Relaxed structures: Pnma Nb2C(011) on Pm-3m ScF3(100)

1 cell of Nb2C(011) on 4 of ScF3(100), with [01-1] along [011]; the film is strained by +4.1% and −2.5% in the plane and −0.1% along its normal. The learned potential PET-MAD placed the film on the substrate, for up to three pairs of terminations. DFT then relaxed up to 6 Å on each side of the interface, with the rest of the substrate held and the rest of the film rigid, and the same atoms of each slab alone.

The strained slab of Pnma Nb2C(011) alone (20 C and 40 Nb atoms), relaxed in r2SCAN+rVV10:
60
Lattice="4.0316 4.0316 0 -8.0631 8.0631 0 0 0 25.6" pbc="T T F"
Nb -1.989 3.446 6.591
Nb -0.593 6.081 6.593
C 0.029 3.997 6.969
C -0.042 8.099 6.967
Nb 0.636 2.059 7.711
Nb 1.905 4.713 7.667
Nb -3.357 5.943 7.666
Nb -1.98 8.707 7.71
C 2.623 2.629 8.114
C -5.442 6.661 8.115
Nb -4.787 8.615 8.766
Nb -3.487 11.346 8.766
Nb -0.837 4.504 9.01
Nb 0.466 7.233 9.01
C -2.908 5.209 9.614
C 1.17 5.162 9.615
Nb -0.919 1.832 10.22
Nb 1.828 3.112 10.195
Nb -4.957 5.867 10.196
Nb -2.207 7.151 10.215
C -4.275 7.838 10.78
C -4.263 11.857 10.78
Nb -6.362 8.533 11.424
Nb -3.566 9.77 11.425
Nb -2.452 4.374 11.558
Nb 0.336 5.618 11.559
C -1.746 2.276 12.187
C -1.769 6.324 12.183
Nb 0.19 2.991 12.838
Nb 2.985 4.226 12.773
Nb -3.833 7.029 12.774
Nb -1.052 8.249 12.834
C 0.889 0.908 13.421
C -3.119 8.957 13.425
Nb -6.488 6.881 14.061
Nb -5.215 9.639 14.054
Nb -2.549 2.737 14.166
Nb -1.299 5.514 14.164
C -0.61 3.432 14.824
C -0.603 7.454 14.822
Nb 0.061 1.357 15.4
Nb 1.361 4.116 15.388
Nb -3.948 5.391 15.389
Nb -2.676 8.123 15.404
C 2.004 2.067 15.987
C -5.995 6.033 15.992
Nb -5.369 8.047 16.594
Nb -4.046 10.756 16.588
Nb -1.368 3.941 16.814
Nb -0.091 6.694 16.813
C -3.458 4.632 17.445
C 0.599 4.606 17.444
Nb 1.292 2.516 17.93
Nb 2.572 5.167 17.913
Nb -2.893 6.603 17.916
Nb -1.513 9.351 17.932
C 3.174 3.257 18.653
C -4.806 7.2 18.656
Nb -6.902 7.849 18.98
Nb -4.249 9.223 18.98
